Relaxed structures from a DFT study of the etch step *WOCl + *Cl → WOCl2(g) (the W is an adatom, and takes Cl from the terrace) on W(110) with 5.3 Cl per nm² on its terrace

They can include metastable forms and reference structures, such as a clean host or a free molecule. Learned potentials proposed many of the starting structures, and made any amorphous part.

A slab (7 Cl, 1 O and 65 W atoms), relaxed in r2SCAN+rVV10 with the first 32 atoms held:
73
Lattice="10.9511 0 0 -3.6504 10.3248 0 0 0 22.5" pbc="T T F"
W 0.913 1.291 6
W 3.65 1.291 6
W 6.388 1.291 6
W 9.126 1.291 6
W 0 3.872 6
W 2.738 3.872 6
W 5.475 3.872 6
W 8.213 3.872 6
W -0.913 6.453 6
W 1.825 6.453 6
W 4.563 6.453 6
W 7.301 6.453 6
W -1.825 9.034 6
W 0.913 9.034 6
W 3.65 9.034 6
W 6.388 9.034 6
W 0 0 8.235
W 2.738 0 8.235
W 5.476 0 8.235
W 8.213 0 8.235
W -0.913 2.581 8.235
W 1.825 2.581 8.235
W 4.563 2.581 8.235
W 7.301 2.581 8.235
W -1.825 5.162 8.235
W 0.913 5.162 8.235
W 3.65 5.162 8.235
W 6.388 5.162 8.235
W -2.738 7.744 8.235
W 0 7.744 8.235
W 2.738 7.744 8.235
W 5.475 7.744 8.235
W 0.904 1.26 10.431
W 4.589 6.471 10.431
W 3.659 1.295 10.473
W 6.368 1.305 10.466
W 9.134 1.281 10.488
W -0.013 3.868 10.477
W 2.733 3.875 10.463
W 5.474 3.862 10.473
W 8.202 3.864 10.477
W -0.898 6.443 10.486
W 7.303 6.449 10.487
W 1.824 6.467 10.477
W -1.821 9.033 10.487
W 0.916 9.047 10.477
W 3.662 9.03 10.488
W 6.38 9.04 10.497
W 8.17 0.031 12.587
W -0.863 2.566 12.618
W 1.824 2.57 12.602
W 3.66 5.167 12.602
W 2.768 7.702 12.618
W 8.209 7.746 12.567
W 2.728 0.001 12.654
W 5.435 0.003 12.652
W 7.284 2.618 12.652
W -1.815 5.149 12.722
W 6.384 5.171 12.654
W 0.016 7.738 12.722
W 0.03 0.037 12.769
W 4.584 2.566 12.762
W 0.937 5.145 12.8
W 5.451 7.703 12.769
Cl 8.842 3.336 14.609
W 2.656 3.929 14.585
Cl -1.564 6.913 14.573
Cl 1.627 8.619 14.609
Cl 5.626 9.573 14.6
O 1.144 4.997 14.776
Cl 6.003 6.258 14.829
Cl -2.074 10.321 14.829
Cl 4.478 2.639 15.389

A slab (7 Cl, 1 O and 65 W atoms), relaxed in r2SCAN+rVV10 with the first 32 atoms held:
73
Lattice="10.9511 0 0 -3.6504 10.3248 0 0 0 22.5" pbc="T T F"
W 0.913 1.291 6
W 3.65 1.291 6
W 6.388 1.291 6
W 9.126 1.291 6
W 0 3.872 6
W 2.738 3.872 6
W 5.475 3.872 6
W 8.213 3.872 6
W -0.913 6.453 6
W 1.825 6.453 6
W 4.563 6.453 6
W 7.301 6.453 6
W -1.825 9.034 6
W 0.913 9.034 6
W 3.65 9.034 6
W 6.388 9.034 6
W 0 0 8.235
W 2.738 0 8.235
W 5.476 0 8.235
W 8.213 0 8.235
W -0.913 2.581 8.235
W 1.825 2.581 8.235
W 4.563 2.581 8.235
W 7.301 2.581 8.235
W -1.825 5.162 8.235
W 0.913 5.162 8.235
W 3.65 5.162 8.235
W 6.388 5.162 8.235
W -2.738 7.744 8.235
W 0 7.744 8.235
W 2.738 7.744 8.235
W 5.475 7.744 8.235
W 0.912 1.275 10.399
W 4.589 6.47 10.432
W 3.655 1.288 10.493
W 6.388 1.292 10.507
W 9.111 1.289 10.5
W -0.007 3.874 10.485
W 2.734 3.879 10.464
W 5.48 3.859 10.477
W 8.204 3.871 10.468
W -0.898 6.445 10.497
W 1.826 6.468 10.463
W 7.302 6.453 10.489
W -1.813 9.028 10.487
W 0.911 9.036 10.472
W 3.664 9.036 10.497
W 6.385 9.039 10.481
W 0.042 0.021 12.621
W 2.694 0.037 12.638
W 1.805 2.537 12.626
W -0.859 2.561 12.607
W 6.402 5.137 12.645
W 3.64 5.166 12.615
W 2.744 7.698 12.598
W -2.734 7.752 12.598
W 4.53 2.64 12.741
W 7.255 2.644 12.711
W 9.109 5.151 12.687
W 0.072 7.719 12.718
W 1.824 10.303 12.682
W 4.564 10.274 12.677
W 0.947 5.188 12.813
W 5.43 7.681 12.754
Cl 6.954 0.872 14.584
Cl 9.009 3.423 14.623
W 2.602 3.894 14.596
Cl -1.597 6.885 14.59
Cl 6.064 9.46 14.565
Cl 0.257 9.564 14.605
O 1.097 4.97 14.786
Cl 5.862 6.195 14.797
Cl 4.453 2.7 15.438

A slab (7 Cl, 1 O and 65 W atoms), relaxed in r2SCAN+rVV10 with the first 32 atoms held:
73
Lattice="10.9511 0 0 -3.6504 10.3248 0 0 0 22.5" pbc="T T F"
W 0.913 1.291 6
W 3.65 1.291 6
W 6.388 1.291 6
W 9.126 1.291 6
W 0 3.872 6
W 2.738 3.872 6
W 5.475 3.872 6
W 8.213 3.872 6
W -0.913 6.453 6
W 1.825 6.453 6
W 4.563 6.453 6
W 7.301 6.453 6
W -1.825 9.034 6
W 0.913 9.034 6
W 3.65 9.034 6
W 6.388 9.034 6
W 0 0 8.235
W 2.738 0 8.235
W 5.476 0 8.235
W 8.213 0 8.235
W -0.913 2.581 8.235
W 1.825 2.581 8.235
W 4.563 2.581 8.235
W 7.301 2.581 8.235
W -1.825 5.162 8.235
W 0.913 5.162 8.235
W 3.65 5.162 8.235
W 6.388 5.162 8.235
W -2.738 7.744 8.235
W 0 7.744 8.235
W 2.738 7.744 8.235
W 5.475 7.744 8.235
W 0.892 1.265 10.434
W 4.58 6.481 10.433
W 3.658 1.284 10.472
W 6.368 1.304 10.508
W 9.117 1.291 10.498
W -0.009 3.873 10.478
W 2.746 3.866 10.456
W 5.484 3.867 10.471
W 8.205 3.875 10.484
W -0.911 6.452 10.468
W 1.821 6.462 10.478
W 7.307 6.453 10.485
W -1.823 9.029 10.485
W 0.906 9.041 10.484
W 3.648 9.042 10.498
W 6.373 9.045 10.455
W -0.868 2.58 12.629
W 1.811 2.584 12.598
W 3.644 5.176 12.598
W 2.754 7.702 12.629
W 8.165 7.778 12.568
W -0.013 0.046 12.681
W 2.726 0.012 12.658
W 5.381 0.025 12.701
W 7.246 2.661 12.702
W 0.94 5.143 12.717
W -1.796 5.158 12.692
W 6.373 5.169 12.658
W 0.013 7.717 12.693
W 5.427 7.74 12.682
W 4.66 10.257 12.652
W 4.554 2.588 12.818
Cl 7.048 0.824 14.534
Cl 8.914 3.462 14.608
W 2.794 3.832 14.587
Cl -1.616 6.951 14.556
Cl 1.533 8.509 14.609
O 4.29 2.776 14.805
Cl 5.974 6.435 14.775
Cl -2.251 10.292 14.776
Cl 0.974 5.119 15.38

A slab (5 Cl and 64 W atoms), relaxed in r2SCAN+rVV10 with the first 32 atoms held:
69
Lattice="10.9511 0 0 -3.6504 10.3248 0 0 0 22.5" pbc="T T F"
W 0.913 1.291 6
W 3.65 1.291 6
W 6.388 1.291 6
W 9.126 1.291 6
W 0 3.872 6
W 2.738 3.872 6
W 5.475 3.872 6
W 8.213 3.872 6
W -0.913 6.453 6
W 1.825 6.453 6
W 4.563 6.453 6
W 7.301 6.453 6
W -1.825 9.034 6
W 0.913 9.034 6
W 3.65 9.034 6
W 6.388 9.034 6
W 0 0 8.235
W 2.738 0 8.235
W 5.476 0 8.235
W 8.213 0 8.235
W -0.913 2.581 8.235
W 1.825 2.581 8.235
W 4.563 2.581 8.235
W 7.301 2.581 8.235
W -1.825 5.162 8.235
W 0.913 5.162 8.235
W 3.65 5.162 8.235
W 6.388 5.162 8.235
W -2.738 7.744 8.235
W 0 7.744 8.235
W 2.738 7.744 8.235
W 5.475 7.744 8.235
W 0.914 1.283 10.475
W 3.663 1.29 10.469
W 6.389 1.288 10.481
W 9.123 1.287 10.501
W -0.013 3.878 10.474
W 2.725 3.867 10.461
W 5.475 3.874 10.484
W 8.21 3.871 10.488
W -0.916 6.463 10.466
W 1.823 6.456 10.48
W 4.561 6.455 10.472
W 7.302 6.451 10.485
W -1.827 9.04 10.493
W 0.901 9.042 10.467
W 3.648 9.039 10.485
W 6.383 9.048 10.455
W -0.828 2.567 12.633
W 1.823 2.628 12.614
W 4.535 2.61 12.611
W 6.377 5.129 12.645
W 0.958 5.164 12.614
W 8.144 7.743 12.6
W 2.663 7.754 12.614
W 2.774 0.022 12.685
W 5.425 0.022 12.663
W 10.931 0.039 12.703
W 7.235 2.629 12.716
W -1.812 5.178 12.695
W 3.641 5.177 12.682
W 0.01 7.724 12.662
W 5.439 7.744 12.653
W 4.635 10.244 12.654
Cl 6.957 0.756 14.559
Cl 8.905 3.442 14.579
Cl 5.148 6.05 14.591
Cl -1.53 6.974 14.587
Cl 1.412 0.012 14.772

A molecule (2 Cl, 1 O and 1 W atoms), relaxed in r2SCAN+rVV10:
4
pbc="F F F"
W 0.06 -0.021 -0.044
O 1.398 -0.459 -0.947
Cl -0.991 -1.676 1.038
Cl -0.467 2.156 -0.047

A molecule (2 Cl, 1 O and 1 W atoms, net moment 2 μB), relaxed in r2SCAN+rVV10:
4
pbc="F F F"
W 0.124 -0.005 -0.024
O 1.779 -0.075 -0.295
Cl -0.849 2.014 0.277
Cl -1.054 -1.934 0.042

A slab (7 Cl, 1 O and 65 W atoms), relaxed in r2SCAN+rVV10 with the first 32 atoms held:
73
Lattice="10.9511 0 0 -3.6504 10.3248 0 0 0 22.5" pbc="T T F"
W 0.913 1.291 6
W 3.65 1.291 6
W 6.388 1.291 6
W 9.126 1.291 6
W 0 3.872 6
W 2.738 3.872 6
W 5.475 3.872 6
W 8.213 3.872 6
W -0.913 6.453 6
W 1.825 6.453 6
W 4.563 6.453 6
W 7.301 6.453 6
W -1.825 9.034 6
W 0.913 9.034 6
W 3.65 9.034 6
W 6.388 9.034 6
W 0 0 8.235
W 2.738 0 8.235
W 5.476 0 8.235
W 8.213 0 8.235
W -0.913 2.581 8.235
W 1.825 2.581 8.235
W 4.563 2.581 8.235
W 7.301 2.581 8.235
W -1.825 5.162 8.235
W 0.913 5.162 8.235
W 3.65 5.162 8.235
W 6.388 5.162 8.235
W -2.738 7.744 8.235
W 0 7.744 8.235
W 2.738 7.744 8.235
W 5.475 7.744 8.235
W 6.414 9.063 10.437
W 0.906 1.302 10.493
W 3.658 1.282 10.494
W 6.396 1.285 10.478
W 9.118 1.302 10.482
W -0.011 3.878 10.481
W 2.728 3.855 10.465
W 5.467 3.868 10.475
W 8.212 3.869 10.465
W -0.915 6.449 10.461
W 4.556 6.442 10.47
W 1.824 6.467 10.482
W 7.297 6.463 10.473
W -1.81 9.035 10.486
W 0.933 9.021 10.496
W 3.649 9.033 10.474
W 7.281 2.6 12.629
W 0.881 5.138 12.598
W 3.67 5.122 12.649
W 9.093 5.176 12.624
W 5.518 7.776 12.622
W 8.179 7.774 12.65
W -3.587 10.281 12.642
W 4.573 10.317 12.637
W 2.678 0.042 12.653
W 1.892 2.538 12.655
W 4.509 2.622 12.651
W 9.974 2.622 12.746
W 6.373 5.167 12.727
W 0.013 7.662 12.688
W 2.754 7.697 12.74
W 1.919 10.271 12.701
O 3.023 6.455 14.392
Cl 0.311 9.451 14.539
Cl 9.682 0.79 14.567
Cl 5.836 1.807 14.578
Cl 0.662 3.534 14.563
Cl -1.587 6.794 14.595
W 4.859 6.608 14.705
Cl 6.594 5.068 15.252
Cl 5.278 7.849 16.594

A slab (7 Cl, 1 O and 65 W atoms), relaxed in r2SCAN+rVV10 with the first 32 atoms held:
73
Lattice="10.9511 0 0 -3.6504 10.3248 0 0 0 22.5" pbc="T T F"
W 0.913 1.291 6
W 3.65 1.291 6
W 6.388 1.291 6
W 9.126 1.291 6
W 0 3.872 6
W 2.738 3.872 6
W 5.475 3.872 6
W 8.213 3.872 6
W -0.913 6.453 6
W 1.825 6.453 6
W 4.563 6.453 6
W 7.301 6.453 6
W -1.825 9.034 6
W 0.913 9.034 6
W 3.65 9.034 6
W 6.388 9.034 6
W 0 0 8.235
W 2.738 0 8.235
W 5.476 0 8.235
W 8.213 0 8.235
W -0.913 2.581 8.235
W 1.825 2.581 8.235
W 4.563 2.581 8.235
W 7.301 2.581 8.235
W -1.825 5.162 8.235
W 0.913 5.162 8.235
W 3.65 5.162 8.235
W 6.388 5.162 8.235
W -2.738 7.744 8.235
W 0 7.744 8.235
W 2.738 7.744 8.235
W 5.475 7.744 8.235
W 2.723 3.854 10.448
W 6.405 9.062 10.433
W 0.898 1.305 10.488
W 3.654 1.278 10.486
W 6.394 1.282 10.476
W 9.115 1.3 10.48
W -0.011 3.879 10.479
W 5.472 3.857 10.466
W 8.204 3.877 10.48
W -0.906 6.449 10.476
W 4.569 6.445 10.469
W 1.824 6.462 10.473
W 7.305 6.462 10.471
W -1.81 9.033 10.484
W 0.933 9.017 10.518
W 3.645 9.03 10.475
W 2.663 0.054 12.639
W 1.901 2.55 12.645
W 4.517 2.619 12.634
W 7.293 2.584 12.64
W 3.639 5.136 12.617
W 0.913 5.164 12.626
W 9.109 5.161 12.637
W 5.491 7.769 12.62
W 8.171 7.778 12.627
W -3.596 10.271 12.634
W 4.558 10.322 12.636
W 9.969 2.627 12.745
W 0.04 7.666 12.705
W 1.913 10.301 12.704
W 6.389 5.143 12.836
W 2.8 7.669 12.781
Cl 0.257 9.495 14.526
Cl 9.683 0.779 14.557
Cl 5.839 1.89 14.599
Cl 0.662 3.527 14.56
Cl -1.682 6.768 14.602
O 6.228 5.258 14.747
W 4.825 6.517 14.692
Cl 2.677 7.532 15.276
Cl 5.53 7.505 16.689

A slab (7 Cl, 1 O and 65 W atoms), relaxed in r2SCAN+rVV10 with the first 32 atoms held:
73
Lattice="10.9511 0 0 -3.6504 10.3248 0 0 0 22.5" pbc="T T F"
W 0.913 1.291 6
W 3.65 1.291 6
W 6.388 1.291 6
W 9.126 1.291 6
W 0 3.872 6
W 2.738 3.872 6
W 5.475 3.872 6
W 8.213 3.872 6
W -0.913 6.453 6
W 1.825 6.453 6
W 4.563 6.453 6
W 7.301 6.453 6
W -1.825 9.034 6
W 0.913 9.034 6
W 3.65 9.034 6
W 6.388 9.034 6
W 0 0 8.235
W 2.738 0 8.235
W 5.476 0 8.235
W 8.213 0 8.235
W -0.913 2.581 8.235
W 1.825 2.581 8.235
W 4.563 2.581 8.235
W 7.301 2.581 8.235
W -1.825 5.162 8.235
W 0.913 5.162 8.235
W 3.65 5.162 8.235
W 6.388 5.162 8.235
W -2.738 7.744 8.235
W 0 7.744 8.235
W 2.738 7.744 8.235
W 5.475 7.744 8.235
W 7.314 6.48 10.436
W 0.911 1.297 10.507
W 3.634 1.288 10.469
W 6.377 1.299 10.463
W 9.116 1.289 10.488
W -0.002 3.869 10.476
W 2.737 3.874 10.496
W 5.47 3.857 10.478
W 8.201 3.872 10.461
W 4.575 6.444 10.47
W -0.906 6.455 10.469
W 1.831 6.465 10.472
W -1.823 9.04 10.481
W 0.924 9.037 10.475
W 3.652 9.033 10.488
W 6.38 9.038 10.473
W 8.168 0.037 12.615
W 10 2.668 12.628
W 0.929 5.128 12.616
W -1.831 5.205 12.636
W 6.414 5.213 12.628
W 2.78 7.663 12.627
W 8.194 7.764 12.601
W -0.901 10.297 12.599
W 5.445 0.003 12.652
W 4.586 2.522 12.651
W 1.791 2.553 12.738
W 3.628 5.154 12.723
W -0.007 7.725 12.728
W 5.49 7.757 12.67
W 7.296 10.296 12.727
W 7.311 2.591 12.755
O 3.851 3.841 14.335
Cl 1.61 0.66 14.64
Cl 0.467 3.641 14.606
Cl -1.597 6.871 14.611
Cl 1.622 8.643 14.585
Cl 5.628 9.447 14.626
W 5.698 4.022 14.687
Cl 7.486 2.556 15.272
Cl 5.992 5.222 16.631
